Relaxed structures: CuCo2Sn2

The amount of Al in CuCo2Sn2 was varied, by putting it in place of one Sn atom (6-fold site) in cells of 20 and 10 atoms. In each cell the atoms and the lattice relaxed.

CuCo2Sn2 (Pmma), spin-polarized, relaxed in r2SCAN (doubtful):
{"group": "Pmma", "cell": {"a": 5.199, "b": 4.079, "c": 7.157}, "sites": [["Co", "2a", 0, 0, 0], ["Co", "2e", 0.25, 0, 0.6542], ["Cu", "2d", 0, 0.5, 0.5], ["Sn", "2e", 0.25, 0, 0.3017], ["Sn", "2f", 0.25, 0.5, 0.872]]}

CuCo2Sn2 (Pmma), spin-polarized, relaxed in HSE06 (doubtful):
{"group": "Pmma", "cell": {"a": 5.331, "b": 4.059, "c": 7.359}, "sites": [["Co", "2a", 0, 0, 0], ["Co", "2e", 0.25, 0, 0.6441], ["Cu", "2d", 0, 0.5, 0.5], ["Sn", "2e", 0.25, 0, 0.2964], ["Sn", "2f", 0.25, 0.5, 0.8693]]}

Al substituting for Sn (6-fold site) in CuCo2Sn2 (Pmma), 12.5% Al, spin-polarized, relaxed in PBEsol:
{"group": "Fmm2", "cell": {"a": 8.051, "b": 10.293, "c": 14.079}, "sites": [["Al", "4a", 0, 0, 0.189], ["Co", "8b", 0.25, 0.25, 0.4543], ["Co", "8d", 0.2431, 0, 0.2937], ["Co", "16e", 0.2468, 0.1223, 0.1263], ["Cu", "8c", 0, 0.1242, 0.3722], ["Cu", "8c", 0, 0.1251, 0.8745], ["Sn", "4a", 0, 0, 0.6901], ["Sn", "8b", 0.25, 0.25, 0.2764], ["Sn", "8c", 0, 0.247, 0.0639], ["Sn", "8d", 0.2486, 0, 0.9729]]}

Al substituting for Sn (6-fold site) in CuCo2Sn2 (Pmma), 12.5% Al, spin-polarized, relaxed in r2SCAN (doubtful):
{"group": "Fmm2", "cell": {"a": 8.081, "b": 10.349, "c": 14.218}, "sites": [["Al", "4a", 0, 0, 0.1889], ["Co", "8b", 0.25, 0.25, 0.4527], ["Co", "8d", 0.2427, 0, 0.2956], ["Co", "16e", 0.2466, 0.1222, 0.1263], ["Cu", "8c", 0, 0.1243, 0.372], ["Cu", "8c", 0, 0.125, 0.8744], ["Sn", "4a", 0, 0, 0.6902], ["Sn", "8b", 0.25, 0.25, 0.2753], ["Sn", "8c", 0, 0.2469, 0.064], ["Sn", "8d", 0.2484, 0, 0.9739]]}

Al substituting for Sn (6-fold site) in CuCo2Sn2 (Pmma), 12.5% Al, spin-polarized, relaxed in HSE06 (doubtful):
{"group": "Fmm2", "cell": {"a": 7.982, "b": 10.667, "c": 14.62}, "sites": [["Al", "4a", 0, 0, 0.1905], ["Co", "8b", 0.25, 0.25, 0.4467], ["Co", "8d", 0.2432, 0, 0.3016], ["Co", "16e", 0.2424, 0.123, 0.1264], ["Cu", "8c", 0, 0.1246, 0.3739], ["Cu", "8c", 0, 0.1248, 0.8731], ["Sn", "4a", 0, 0, 0.6901], ["Sn", "8b", 0.25, 0.25, 0.2723], ["Sn", "8c", 0, 0.249, 0.5618], ["Sn", "8d", 0.2453, 0, 0.9775]]}

Al substituting for Sn (6-fold site) in CuCo2Sn2 (Pmma), 25% Al, spin-polarized, relaxed in PBEsol:
10
Lattice="0 -3.9813 0 -5.1231 0 0 0 0 -7.0127" pbc="T T T"
Co -2.499 0 -6.978
Co -0.062 0 -6.978
Al -1.281 -1.991 -6.078
Sn -3.842 0 -4.902
Co -1.281 0 -4.674
Cu -2.552 -1.991 -3.557
Cu -0.009 -1.991 -3.557
Co -3.842 0 -2.392
Sn -1.281 0 -2.139
Sn -3.842 -1.991 -0.823

Al substituting for Sn (6-fold site) in CuCo2Sn2 (Pmma), 25% Al, spin-polarized, relaxed in r2SCAN (doubtful):
10
Lattice="0 -4.0284 0 -5.0935 0 0 0 0 -7.1362" pbc="T T T"
Co -2.479 0 -7.101
Co -0.067 0 -7.101
Al -1.273 -2.014 -6.139
Sn -3.82 0 -4.994
Co -1.273 0 -4.713
Cu -2.539 -2.014 -3.624
Cu -0.008 -2.014 -3.624
Co -3.82 0 -2.469
Sn -1.273 0 -2.174
Sn -3.82 -2.014 -0.878

Al substituting for Sn (6-fold site) in CuCo2Sn2 (Pmma), 25% Al, spin-polarized, relaxed in HSE06 (doubtful):
10
Lattice="0 -3.9237 0 -5.3397 0 0 0 0 -7.2513" pbc="T T T"
Co -2.628 0 -7.214
Co -0.042 0 -7.214
Al -1.335 -1.962 -6.305
Sn -4.005 0 -5.124
Co -1.335 0 -4.709
Cu -2.661 -1.962 -3.674
Cu -0.009 -1.962 -3.674
Co -4.005 0 -2.586
Sn -1.335 0 -2.133
Sn -4.005 -1.962 -0.873
